Relaxed surfaces of Ac2BiO2 (Cmce)

Miller indices refer to the conventional cell with roughly a = 14.7 Å, b = 5.9 Å, c = 11.8 Å. A slab's termination, or an adsorbate's site, needn't be the most stable one. Unless it was free, the lattice is the bulk crystal's, which may come from another functional.

A (312) slab (32 Ac, 16 Bi and 32 O atoms), relaxed in r2SCAN+rVV10 with the first 40 atoms held:
80
Lattice="11.5628 0 0 -2.3524 14.0319 0 0 0 27.0449" pbc="T T F"
O 9.257 9.141 11.085
O -0.091 12.629 11.117
O 4.509 2.062 11.183
O 6.9 5.591 11.151
Bi 1.353 6.84 11.681
Bi 3.656 10.584 11.832
Ac 2.569 3.34 11.924
Ac 8.894 6.845 11.936
Ac 4.966 6.893 11.861
Ac -0.366 10.35 11.934
Ac 7.269 10.398 11.859
Ac -2.086 13.867 11.926
Ac 6.497 3.292 11.999
Bi 5.455 13.633 12.028
Ac 1.842 13.819 12.001
Bi 10.11 3.345 12.18
O 4.564 4.594 12.709
O 6.954 8.123 12.677
O 9.202 11.588 12.743
O 2.206 1.044 12.776
O 2.294 3.554 14.336
O 4.652 7.104 14.269
O 6.866 10.592 14.302
O 11.467 0.025 14.368
Bi 8.311 4.803 14.865
Ac 0.361 4.856 15.045
Ac 2.664 8.361 15.043
Bi -0.95 8.547 15.016
Ac 9.527 1.303 15.109
Ac 4.289 4.808 15.121
Ac 6.591 8.313 15.119
Ac 4.872 11.83 15.111
Ac 1.892 1.255 15.184
Bi 0.85 11.596 15.213
Ac 8.8 11.782 15.186
Bi 5.505 1.308 15.364
O -0.041 2.557 15.894
O 2.349 6.086 15.862
O 4.597 9.551 15.928
O 6.812 13.039 15.96
O 6.775 0.685 8.039
O -0.159 7.642 7.967
O 2.232 11.179 7.974
O 9.036 4.145 8.069
Ac 1.861 8.873 8.626
Bi 8.251 12.764 8.62
Ac -0.527 5.372 8.698
Ac 9.507 8.968 8.714
Ac 0.264 12.421 8.73
Ac 4.172 12.389 8.689
Bi 0.786 1.607 8.794
Ac 4.819 1.871 8.8
Ac 8.727 1.865 8.801
Ac 7.143 5.445 8.791
Bi 5.673 9.078 8.894
Bi 2.979 5.465 9.151
O 6.723 3.158 9.543
O 9.111 6.664 9.479
O -0.054 10.134 9.471
O 2.2 13.659 9.543
O 0.135 4.99 17.501
O 2.306 8.521 17.502
O 9.31 1.484 17.565
O 4.56 12.046 17.574
Bi 3.879 2.683 17.893
Ac 2.039 6.277 18.245
Ac 9.694 6.283 18.243
Bi -1.168 13.102 18.151
Ac -0.285 2.703 18.254
Ac 7.385 2.776 18.347
Bi 6.072 6.541 18.251
Ac 4.242 9.758 18.315
Ac 6.562 13.212 18.331
Bi 7.817 9.416 18.425
Ac 0.333 9.791 18.356
Ac 2.645 13.307 18.419
O 9.385 4.003 18.976
O 0.084 7.463 19.006
O 7.017 0.506 19.078
O 2.273 11.001 19.071

A (311) slab (24 Ac, 12 Bi and 24 O atoms), relaxed in r2SCAN+rVV10:
60
Lattice="11.5628 0 0 4.6052 12.4105 0 0 0 26.4908" pbc="T T F"
O 9.18 0.701 8.07
Ac 7.38 2.228 8.361
Bi 3.011 2.626 8.593
Ac 11.107 1.916 8.74
O 9.329 3.404 8.85
O 11.383 9.963 8.827
Bi 5.422 10.947 9.278
Ac 9.468 11.357 9.305
Ac 13.36 11.167 9.378
O 6.817 0.324 9.702
O 9.288 6.655 9.707
Bi 3.737 8.222 9.848
Ac 11.181 7.943 10.099
Ac 7.297 7.972 10.129
O 6.933 3.155 10.49
O 9.22 9.398 10.615
Bi 12.906 4.479 10.714
Ac 4.944 4.581 10.942
Ac 8.991 4.605 10.927
O 6.951 5.958 11.373
O 9.192 12.16 11.523
Ac 2.605 1.185 11.88
Ac 6.55 1.184 12.021
Bi 10.183 1.043 12.06
O 4.613 2.589 12.343
O 6.916 8.791 12.369
Ac 4.895 10.223 12.776
Bi 12.446 10.021 12.938
Ac 8.835 10.177 12.97
O 4.61 5.42 13.191
O 6.853 11.596 13.3
Ac 2.628 6.84 13.521
Bi 10.58 6.996 13.553
Ac 6.569 6.794 13.715
O 2.245 2.018 14.148
O 4.547 8.225 14.122
Bi 8.238 3.564 14.431
Ac 11.871 3.422 14.47
Ac 4.253 3.421 14.611
O 2.271 4.856 14.967
O 4.513 11.059 15.117
Ac 1.914 0.025 15.549
Ac 9.429 0.002 15.564
Bi 5.515 0.128 15.777
O 13.806 7.618 15.876
O 11.488 1.451 16.001
Ac 4.166 9.045 16.362
Ac 11.845 9.074 16.391
Bi 7.726 8.795 16.643
O 11.604 4.282 16.789
O 13.738 10.362 16.784
Ac 9.666 5.85 17.113
Ac 13.558 5.66 17.186
Bi 6.041 6.07 17.213
O 9.092 1.202 17.641
O 11.643 7.054 17.664
Ac 7.314 2.691 17.751
Bi 3.847 1.98 17.897
Ac 11.041 2.378 18.129
O 9.241 3.905 18.421

A (310) slab (24 Ac, 12 Bi and 24 O atoms), relaxed in r2SCAN+rVV10:
60
Lattice="11.5628 0 0 0 11.8207 0 0 0 27.1816" pbc="T T F"
Ac 7.382 10.378 8.057
O 9.199 8.884 8.204
Bi 3.084 10.666 8.155
O 9.318 11.73 8.175
Ac 11.12 10.241 8.473
Bi 1.396 1.254 9.592
Ac 5.022 1.429 9.83
O 7.003 2.819 9.831
O 6.792 6.114 9.817
Ac 4.843 7.481 9.844
Ac 8.949 1.545 9.916
O 6.825 8.936 9.867
O 7.006 11.801 9.892
Bi 0.815 7.09 9.969
Ac 8.758 7.374 10.009
Bi 10.604 4.582 11.419
Ac 6.598 4.46 11.546
O 4.62 2.979 11.618
Ac 2.585 4.392 11.638
O 4.518 5.921 11.62
Ac 2.624 10.345 11.711
O 4.648 11.819 11.747
O 4.587 8.847 11.777
Ac 6.559 10.347 11.89
Bi 10.155 10.377 11.957
Bi 8.238 1.457 13.446
Ac 0.355 1.423 13.511
O 2.305 2.927 13.545
Ac 0.265 7.412 13.542
Ac 4.29 1.501 13.64
O 2.247 5.892 13.553
O 2.251 8.837 13.637
O 2.308 11.802 13.629
Ac 4.201 7.333 13.67
Bi 7.88 7.367 13.736
Bi 5.963 4.467 15.225
Ac 9.559 4.436 15.291
O 11.531 2.937 15.404
O 11.471 5.909 15.435
Ac 1.931 4.435 15.471
Ac 1.971 10.302 15.544
O 0.038 0.011 15.561
O 11.498 8.89 15.563
Ac 9.521 10.37 15.635
Bi 5.514 10.493 15.763
Bi 3.741 1.18 17.213
Ac 7.36 1.464 17.172
Ac 11.275 1.571 17.338
O 9.294 3.026 17.314
O 9.112 5.891 17.289
Ac 7.17 7.455 17.265
O 9.326 0.203 17.365
Ac 11.097 7.34 17.352
O 9.115 8.729 17.351
Bi 3.16 7.164 17.589
Ac 4.998 4.331 18.709
O 6.919 2.974 18.978
Bi 1.472 4.755 19.027
O 6.8 5.82 19.006
Ac 8.736 4.468 19.125

A (112) slab (24 Ac, 12 Bi and 24 O atoms), relaxed in r2SCAN+rVV10 with the first 24 atoms held:
60
Lattice="7.9183 0 0 -3.4351 16.1749 0 0 0 27.6539" pbc="T T F"
Bi 1.804 4.009 11.494
Bi 2.924 8.258 11.685
Bi 3.8 11.685 11.934
Bi -2.997 15.934 12.126
O 4.544 0.935 12.826
O 5.675 5.044 12.756
O -1.181 9.036 12.811
O -0.071 13.015 12.881
Ac 6.289 2.675 13.13
Ac -0.508 6.716 13.128
Ac 0.567 10.685 13.213
Ac 1.688 14.726 13.211
Ac 2.796 1.449 14.443
Ac 3.916 5.49 14.441
Ac 4.991 9.459 14.526
Ac -1.806 13.5 14.524
O 4.554 3.16 14.773
O 5.665 7.139 14.843
O -0.061 15.24 14.828
O -1.192 11.131 14.898
Bi 7.48 0.241 15.528
Bi 0.683 4.49 15.72
Bi 1.559 7.917 15.969
Bi 2.68 12.166 16.16
Bi 2.58 3.771 8.461
O 5.578 0.623 8.845
O 6.751 4.827 8.761
O -0.009 8.801 8.762
Ac 7.175 2.442 8.941
O 1.077 12.688 8.85
Bi -2.199 15.773 8.961
Ac 0.488 6.417 9.063
Ac 2.608 14.546 9.118
Ac 1.599 10.452 9.203
Ac 3.877 1.158 10.449
Ac 5.027 5.195 10.397
Ac -1.759 9.211 10.466
Ac -0.675 13.248 10.519
O 5.701 2.871 10.771
O -1.134 6.943 10.757
O -0.044 10.865 10.812
O 1.063 14.886 10.87
O 3.42 1.289 16.784
O 4.527 5.31 16.841
O 5.617 9.232 16.897
O -1.218 13.304 16.883
Ac 5.158 2.927 17.135
Ac 6.242 6.964 17.188
Ac 0.606 15.017 17.205
Ac -0.544 10.979 17.257
Ac 1.875 1.628 18.536
Ac 2.885 5.723 18.451
Ac 3.995 9.758 18.59
Bi 6.682 0.402 18.692
Ac -2.692 13.733 18.713
O 3.406 3.487 18.804
O -1.095 15.552 18.809
O 4.492 7.374 18.892
O -2.268 11.348 18.893
Bi 1.903 12.404 19.193
